Relaxed surfaces of BaHfSe3 (Pnma)

Miller indices refer to the conventional cell with roughly a = 9.0 Å, b = 4.0 Å, c = 14.9 Å. A slab's termination, or an adsorbate's site, needn't be the most stable one. Unless it was free, the lattice is the bulk crystal's, which may come from another functional.

A (101) slab (8 Ba, 8 Hf and 24 Se atoms), relaxed in r2SCAN+rVV10:
40
Lattice="4.0032 0 0 0 17.4637 0 0 0 31.255" pbc="T T F"
Se 1.001 16.675 7.896
Ba 3.002 1.427 8.983
Se 3.002 4.76 8.998
Se 3.002 13.431 9.069
Hf 1.001 15.138 9.824
Ba 1.001 11.132 10.192
Se 1.001 7.708 10.628
Hf 1.001 4.893 10.717
Se 3.002 16.473 11.101
Se 1.001 2.374 11.291
Se 1.001 13.652 12.332
Hf 3.002 7.847 12.499
Se 3.002 10.451 12.476
Se 3.002 5.196 12.619
Hf 3.002 15.093 13.45
Ba 3.002 1.919 13.805
Se 1.001 16.707 14.249
Se 1.001 7.876 14.297
Ba 1.001 11.281 14.912
Se 1.001 3.731 15.629
Se 3.002 13.733 15.626
Ba 3.002 6.183 16.343
Se 3.002 0.756 17.006
Se 3.002 9.588 16.958
Ba 1.001 15.545 17.45
Hf 1.001 2.37 17.805
Se 1.001 12.268 18.636
Se 1.001 7.013 18.778
Hf 1.001 9.617 18.756
Se 3.002 3.812 18.923
Se 3.002 15.09 19.964
Se 1.001 0.991 20.154
Hf 3.002 12.57 20.538
Se 3.002 9.755 20.627
Ba 3.002 6.332 21.063
Hf 3.002 2.325 21.431
Se 1.001 4.032 22.186
Se 1.001 12.704 22.257
Ba 1.001 16.037 22.272
Se 3.002 0.789 23.359

A (101) slab with CO added as an adsorbate (16 Ba, 1 C, 16 Hf, 1 O and 48 Se atoms), relaxed in r2SCAN+rVV10 with the first 42 atoms held:
82
Lattice="8.0064 0 0 0 17.4637 0 0 0 31.255" pbc="T T F"
Se 1.001 16.675 6.646
Se 5.004 16.675 6.646
Ba 3.002 1.427 7.733
Ba 7.006 1.427 7.733
Se 3.002 4.76 7.748
Se 7.006 4.76 7.748
Se 3.002 13.431 7.819
Se 7.006 13.431 7.819
Hf 1.001 15.138 8.574
Hf 5.004 15.138 8.574
Ba 1.001 11.132 8.942
Ba 5.004 11.132 8.942
Se 1.001 7.708 9.378
Se 5.004 7.708 9.378
Hf 1.001 4.893 9.467
Hf 5.004 4.893 9.467
Se 3.002 16.473 9.851
Se 7.006 16.473 9.851
Se 1.001 2.374 10.041
Se 5.004 2.374 10.041
Se 1.001 13.652 11.082
Se 5.004 13.652 11.082
Hf 3.002 7.847 11.249
Hf 7.006 7.847 11.249
Se 3.002 10.451 11.226
Se 7.006 10.451 11.226
Se 3.002 5.196 11.369
Se 7.006 5.196 11.369
Hf 3.002 15.093 12.2
Hf 7.006 15.093 12.2
Ba 3.002 1.919 12.555
Ba 7.006 1.919 12.555
Se 1.001 7.876 13.047
Se 5.004 7.876 13.047
Se 1.001 16.707 12.999
Se 5.004 16.707 12.999
Ba 1.001 11.281 13.662
Ba 5.004 11.281 13.662
Se 1.001 3.731 14.379
Se 5.004 3.731 14.379
Se 3.002 13.733 14.376
Se 7.006 13.733 14.376
Ba 3.004 6.182 15.093
Ba 7.004 6.182 15.093
Se 3.002 9.588 15.705
Se 7.004 9.588 15.705
Se 3.003 0.754 15.759
Se 7.005 0.754 15.759
Ba 1.001 15.549 16.198
Ba 5.004 15.547 16.198
Hf 1 2.372 16.555
Hf 5.003 2.372 16.555
Se 1.001 12.259 17.375
Se 5.004 12.256 17.377
Se 1 7.01 17.519
Se 5.004 7.005 17.537
Hf 0.996 9.61 17.499
Hf 5 9.601 17.498
Se 3.001 3.806 17.679
Se 7.007 3.806 17.679
Se 3.002 15.087 18.712
Se 7.006 15.087 18.712
Se 1.001 0.984 18.903
Se 5.004 0.985 18.903
Hf 3.003 12.57 19.277
Hf 7.004 12.57 19.277
Se 3.005 9.756 19.371
Se 7.002 9.756 19.371
Ba 2.982 6.329 19.829
Ba 7.026 6.329 19.829
Hf 3.003 2.315 20.184
Hf 7.005 2.314 20.185
Se 1.001 4.009 20.942
Se 5.004 4.024 20.933
Se 1.001 12.693 20.998
Se 5.004 12.694 20.998
Ba 1.001 16.03 21.021
Ba 5.004 16.029 21.019
C 0.993 8.301 21.657
Se 3.004 0.773 22.111
Se 7.004 0.773 22.112
O 0.997 9.068 22.48

A (101) slab with CO added as an adsorbate (16 Ba, 1 C, 16 Hf, 1 O and 48 Se atoms), relaxed in r2SCAN+rVV10 with the first 42 atoms held:
82
Lattice="8.0064 0 0 0 17.4637 0 0 0 31.255" pbc="T T F"
Se 1.001 16.675 6.646
Se 5.004 16.675 6.646
Ba 3.002 1.427 7.733
Ba 7.006 1.427 7.733
Se 3.002 4.76 7.748
Se 7.006 4.76 7.748
Se 3.002 13.431 7.819
Se 7.006 13.431 7.819
Hf 1.001 15.138 8.574
Hf 5.004 15.138 8.574
Ba 1.001 11.132 8.942
Ba 5.004 11.132 8.942
Se 1.001 7.708 9.378
Se 5.004 7.708 9.378
Hf 1.001 4.893 9.467
Hf 5.004 4.893 9.467
Se 3.002 16.473 9.851
Se 7.006 16.473 9.851
Se 1.001 2.374 10.041
Se 5.004 2.374 10.041
Se 1.001 13.652 11.082
Se 5.004 13.652 11.082
Hf 3.002 7.847 11.249
Hf 7.006 7.847 11.249
Se 3.002 10.451 11.226
Se 7.006 10.451 11.226
Se 3.002 5.196 11.369
Se 7.006 5.196 11.369
Hf 3.002 15.093 12.2
Hf 7.006 15.093 12.2
Ba 3.002 1.919 12.555
Ba 7.006 1.919 12.555
Se 1.001 7.876 13.047
Se 5.004 7.876 13.047
Se 1.001 16.707 12.999
Se 5.004 16.707 12.999
Ba 1.001 11.281 13.662
Ba 5.004 11.281 13.662
Se 1.001 3.731 14.379
Se 5.004 3.731 14.379
Se 3.002 13.733 14.376
Se 7.006 13.733 14.376
Ba 3.002 6.185 15.093
Ba 7.006 6.186 15.091
Se 3.002 9.59 15.707
Se 7.006 9.592 15.707
Se 3.002 0.752 15.758
Se 7.006 0.754 15.759
Ba 1 15.545 16.199
Ba 5.004 15.545 16.199
Hf 1.002 2.371 16.553
Hf 5.002 2.371 16.552
Se 1 12.262 17.377
Se 5.005 12.262 17.377
Se 1 7.011 17.524
Se 5.005 7.011 17.524
Hf 1 9.613 17.506
Hf 5.004 9.613 17.506
Se 3.002 3.805 17.678
Se 7.005 3.803 17.679
Se 3.002 15.086 18.712
Se 7.006 15.086 18.715
Se 1.002 0.982 18.901
Se 5.002 0.982 18.901
Hf 3.002 12.566 19.281
Hf 7.006 12.566 19.282
Se 3.002 9.758 19.376
Se 7.006 9.752 19.378
Ba 3.002 6.342 19.831
Ba 7.005 6.33 19.806
Hf 3.002 2.315 20.18
Hf 7.005 2.305 20.177
Se 0.996 4.018 20.929
Se 5.008 4.018 20.93
Se 1.001 12.695 21
Se 5.004 12.695 21
Ba 1.002 16.026 21.019
Ba 5.002 16.026 21.019
Se 3.002 0.781 22.111
Se 7.006 0.772 22.11
C 2.995 5.949 22.949
O 2.992 5.559 24.004
